Relaxed crystal structures

CuAu3 (Pm-3m), relaxed in PBE:
{"group": "Pm-3m", "cell": {"a": 4.047}, "sites": [["Cu", "1a", 0, 0, 0], ["Au", "3c", 0, 0.5, 0.5]]}
